Relaxed crystal structures

RuSiO4 (Pmma), relaxed in r2SCAN:
{"group": "Pmma", "cell": {"a": 7.158, "b": 2.965, "c": 6.408}, "sites": [["Ru", "2a", 0, 0, 0], ["Si", "2f", 0.25, 0.5, 0.3513], ["O", "2e", 0.25, 0, 0.466], ["O", "2e", 0.25, 0, 0.932], ["O", "4j", 0.057, 0.5, 0.2115]]}

RuSiO4 (Cmcm), relaxed in r2SCAN:
{"group": "Cmcm", "cell": {"a": 5.326, "b": 7.875, "c": 6.303}, "sites": [["Ru", "4a", 0, 0, 0], ["Si", "4c", 0, 0.3521, 0.25], ["O", "8f", 0, 0.24, 0.0371], ["O", "8g", 0.2568, 0.4717, 0.25]]}

RuSiO4 (I-4), relaxed in r2SCAN:
{"group": "I-4", "cell": {"a": 5.21, "c": 7.099}, "sites": [["Ru", "2a", 0, 0, 0], ["Si", "2c", 0, 0.5, 0.25], ["O", "8g", 0.1473, 0.2792, 0.1277]]}

RuSiO4 (P-421m), relaxed in r2SCAN:
{"group": "P-42_1m", "cell": {"a": 4.343, "c": 5.812}, "sites": [["Ru", "2c", 0, 0.5, 0.1281], ["Si", "2c", 0, 0.5, 0.6135], ["O", "4e", 0.314, 0.814, 0.148], ["O", "4e", 0.2991, 0.7991, 0.6033]]}

RuSiO4 (P21), relaxed in r2SCAN:
{"group": "P2_1", "cell": {"a": 5.449, "b": 4.662, "c": 26.809, "beta": 95.83}, "sites": [["Ru", "2a", 0.7473, 0.0057, 0.0001], ["Ru", "2a", 0.4624, 0.0049, 0.0956], ["Ru", "2a", 0.9646, 0.5114, 0.093], ["Ru", "2a", 0.1701, 0.0014, 0.1886], ["Ru", "2a", 0.6949, 0.5, 0.1874], ["Si", "2a", 0.3655, 0.5126, 0.266], ["Si", "2a", 0.7508, 0.7854, 0.3357], ["Si", "2a", 0.0863, 0.2921, 0.3508], ["Si", "2a", 0.4517, -0.0442, 0.4201], ["Si", "2a", 0.8282, 0.2542, 0.4953], ["O", "2a", 0.9638, 0.3133, 0.0276], ["O", "2a", 0.4634, 0.1963, 0.0285], ["O", "2a", 0.6755, 0.324, 0.1218], ["O", "2a", 0.1763, 0.2007, 0.1239], ["O", "2a", 0.2524, 0.6986, 0.0666], ["O", "2a", 0.7484, 0.8164, 0.0663], ["O", "2a", 0.4146, 0.3028, 0.219], ["O", "2a", 0.9175, 0.2199, 0.2102], ["O", "2a", 0.9584, 0.7076, 0.158], ["O", "2a", 0.4668, 0.81, 0.1634], ["O", "2a", 0.1828, 0.7724, 0.2507], ["O", "2a", 0.2835, 0.3151, 0.3103], ["O", "2a", 0.6433, 0.6476, 0.2818], ["O", "2a", 0.9801, 0.6045, 0.3621], ["O", "2a", 0.8509, 0.1045, 0.3287], ["O", "2a", 0.5313, 0.7809, 0.3722], ["O", "2a", 0.2233, 0.1649, 0.402], ["O", "2a", 0.3624, 0.7428, 0.4622], ["O", "2a", 0.6876, 0.1396, 0.4433], ["O", "2a", 0.9244, 0.5752, 0.487]]}

RuSiO4 (P1), relaxed in r2SCAN:
{"group": "P1", "cell": {"a": 5.403, "b": 4.682, "c": 32.164, "alpha": 90.66, "beta": 90.05, "gamma": 90.03}, "sites": [["Ru", "1a", 0.747, 0.006, 0], ["Ru", "1a", 0.25, 0.5056, -0.0002], ["Ru", "1a", 0.4111, 0.0118, 0.0792], ["Ru", "1a", 0.9146, 0.5179, 0.0772], ["Ru", "1a", 0.0703, 0.0143, 0.1565], ["Ru", "1a", 0.5957, 0.5136, 0.1554], ["Ru", "1a", 0.5836, 0.4994, 0.9216], ["Ru", "1a", 0.0813, -0.0007, 0.9218], ["Ru", "1a", 0.9204, 0.4927, 0.8428], ["Ru", "1a", 0.4157, 0.9982, 0.8442], ["Ru", "1a", 0.26, 0.4831, 0.7643], ["Ru", "1a", 0.7421, 0.9839, 0.7666], ["Si", "1a", 0.2253, 0.5317, 0.2208], ["Si", "1a", 0.5762, 0.8099, 0.2786], ["Si", "1a", 0.904, 0.3179, 0.2913], ["Si", "1a", 0.2344, 0.9848, 0.3487], ["Si", "1a", 0.574, 0.2875, 0.4113], ["Si", "1a", 0.913, 0.7885, 0.4192], ["Si", "1a", 0.2385, 0.4751, 0.4821], ["Si", "1a", 0.5651, 0.7924, 0.5456], ["Si", "1a", 0.9077, 0.7994, 0.6887], ["Si", "1a", 0.5388, 0.3022, 0.6795], ["Si", "1a", 0.2387, 0.9893, 0.6158], ["Si", "1a", 0.9054, 0.2956, 0.5533], ["O", "1a", 0.947, 0.3174, 0.0229], ["O", "1a", 0.4461, 0.1976, 0.0236], ["O", "1a", 0.6087, 0.3342, 0.101], ["O", "1a", 0.109, 0.208, 0.1028], ["O", "1a", 0.2172, 0.7019, 0.0552], ["O", "1a", 0.7142, 0.8233, 0.055], ["O", "1a", 0.298, 0.3197, 0.1817], ["O", "1a", 0.805, 0.233, 0.1743], ["O", "1a", 0.8759, 0.717, 0.1311], ["O", "1a", 0.3812, 0.823, 0.1356], ["O", "1a", 0.0494, 0.7899, 0.208], ["O", "1a", 0.1222, 0.3374, 0.2576], ["O", "1a", 0.4969, 0.6681, 0.2339], ["O", "1a", 0.793, 0.6306, 0.3006], ["O", "1a", 0.6784, 0.1283, 0.273], ["O", "1a", 0.3369, 0.8074, 0.3089], ["O", "1a", 0.0147, 0.194, 0.3339], ["O", "1a", 0.124, 0.7743, 0.3835], ["O", "1a", 0.4606, 0.1693, 0.3681], ["O", "1a", 0.6715, 0.6087, 0.4049], ["O", "1a", 0.8143, 0.11, 0.4261], ["O", "1a", 0.3621, 0.2744, 0.4467], ["O", "1a", 0.0275, 0.6754, 0.4621], ["O", "1a", 0.1123, 0.278, 0.5171], ["O", "1a", 0.4525, 0.6737, 0.5025], ["O", "1a", 0.6625, 0.1146, 0.5397], ["O", "1a", 0.0504, 0.8125, 0.9769], ["O", "1a", 0.5513, 0.6944, 0.9769], ["O", "1a", 0.3835, 0.8068, 0.8986], ["O", "1a", 0.8853, 0.6869, 0.8981], ["O", "1a", 0.7799, 0.1916, 0.9447], ["O", "1a", 0.2807, 0.3097, 0.9447], ["O", "1a", 0.114, 0.1869, 0.8664], ["O", "1a", 0.6162, 0.3066, 0.8668], ["O", "1a", 0.7234, 0.8141, 0.8215], ["O", "1a", 0.217, 0.6866, 0.8185], ["O", "1a", 0.4611, 0.1966, 0.7905], ["O", "1a", 0.9577, 0.2884, 0.7864], ["O", "1a", 0.0143, 0.7485, 0.7355], ["O", "1a", 0.5219, 0.7065, 0.7499], ["O", "1a", 0.2983, 0.2986, 0.7084], ["O", "1a", 0.7602, 0.1018, 0.7004], ["O", "1a", 0.6889, 0.5951, 0.6716], ["O", "1a", 0.1146, 0.8123, 0.6532], ["O", "1a", 0.4659, 0.1776, 0.6341], ["O", "1a", 0.3518, 0.7763, 0.5809], ["O", "1a", 0.0267, 0.1881, 0.596], ["O", "1a", 0.8075, 0.6173, 0.56]]}

RuSiO4 (C2), relaxed in r2SCAN:
{"group": "C2", "cell": {"a": 6.622, "b": 6.615, "c": 41.159, "beta": 93.84}, "sites": [["Ru", "2a", 0, 0, 0], ["Ru", "4c", 0.015, 0.4998, 0.0361], ["Ru", "4c", 0.0298, -0.0004, 0.0719], ["Ru", "4c", 0.0439, 0.5001, 0.1073], ["Ru", "4c", 0.0599, 0.0014, 0.1432], ["Ru", "4c", 0.0819, 0.4962, 0.1807], ["Ru", "4c", 0.0698, -0.0119, 0.2143], ["Si", "4c", 0.9298, 0.611, 0.2523], ["Si", "4c", 0.5902, 0.7544, 0.2913], ["Si", "4c", 0.9275, 0.936, 0.3331], ["Si", "4c", 0.2688, 0.7599, 0.3749], ["Si", "4c", 0.9672, 0.5793, 0.4167], ["Si", "4c", 0.6604, 0.7549, 0.4583], ["Si", "2b", 0, 0.9324, 0.5], ["O", "4c", 0.2992, -0.0006, 0], ["O", "4c", 0.015, 0.2014, 0.0359], ["O", "4c", 0.0146, 0.7983, 0.0359], ["O", "4c", 0.3253, 0, 0.0716], ["O", "4c", 0.7341, 0.0009, 0.0717], ["O", "4c", 0.0456, 0.2033, 0.1075], ["O", "4c", 0.0436, 0.7965, 0.1075], ["O", "4c", 0.3636, -0.0031, 0.1439], ["O", "4c", 0.7569, 0.0008, 0.1438], ["O", "4c", 0.0796, 0.1992, 0.1794], ["O", "4c", 0.071, 0.7977, 0.1793], ["O", "4c", 0.8853, 0.4924, 0.2177], ["O", "4c", 0.7963, 0.0047, 0.2137], ["O", "4c", 0.0857, 0.7914, 0.2505], ["O", "4c", 0.6928, 0.6861, 0.2577], ["O", "4c", 0.9828, 0.4667, 0.2832], ["O", "4c", 0.937, 0.0827, 0.3018], ["O", "4c", 0.7514, 0.7767, 0.3223], ["O", "4c", 0.1332, 0.8136, 0.342], ["O", "4c", 0.887, 0.0566, 0.3661], ["O", "4c", 0.9221, 0.443, 0.3844], ["O", "4c", 0.1479, 0.7267, 0.4073], ["O", "4c", 0.7745, 0.7117, 0.4256], ["O", "4c", 0.0235, 0.4509, 0.4495], ["O", "4c", 0.0236, 0.0644, 0.4674], ["O", "4c", 0.8052, 0.7927, 0.491]]}

RuO2 (P21/m), relaxed in r2SCAN:
{"group": "P2_1/m", "cell": {"a": 4.742, "b": 3.067, "c": 4.848, "beta": 88.58}, "sites": [["Ru", "2e", 0.2154, 0.25, 0.0026], ["O", "2e", 0.5895, 0.25, 0.187], ["O", "2e", 0.909, 0.25, 0.7469]]}

RuSiO4 (P21), relaxed in r2SCAN:
{"group": "P2_1", "cell": {"a": 5.367, "b": 4.714, "c": 21.495, "beta": 96.73}, "sites": [["Ru", "2a", 0.0529, 0.0036, 0.4421], ["Ru", "2a", 0.1693, 0.5054, 0.3259], ["Ru", "2a", 0.3129, 0.5046, 0.6794], ["Ru", "2a", 0.4454, 1, 0.5599], ["Si", "2a", 0.0984, 0.699, 0.8074], ["Si", "2a", 0.1734, 0.2198, 0.0059], ["Si", "2a", 0.2653, 0.7102, 0.2083], ["Si", "2a", 0.445, 0.0224, 0.8996], ["O", "2a", 0.0098, 0.6944, 0.64], ["O", "2a", 0.0327, 0.9008, 0.1788], ["O", "2a", 0.0782, 0.9005, 0.0151], ["O", "2a", 0.1129, 0.2108, 0.699], ["O", "2a", 0.1236, 0.8147, 0.5247], ["O", "2a", 0.1434, 0.3963, 0.2243], ["O", "2a", 0.2042, 0.831, 0.8747], ["O", "2a", 0.2351, 0.6865, 0.4074], ["O", "2a", 0.2699, 0.32, 0.5928], ["O", "2a", 0.3143, 0.6866, 0.763], ["O", "2a", 0.3231, 0.3285, 0.0708], ["O", "2a", 0.3602, 0.2359, 0.952], ["O", "2a", 0.3712, 0.7993, 0.2799], ["O", "2a", 0.3771, 0.185, 0.476], ["O", "2a", 0.4652, 0.6942, 0.1588], ["O", "2a", 0.4945, 0.3077, 0.3546]]}
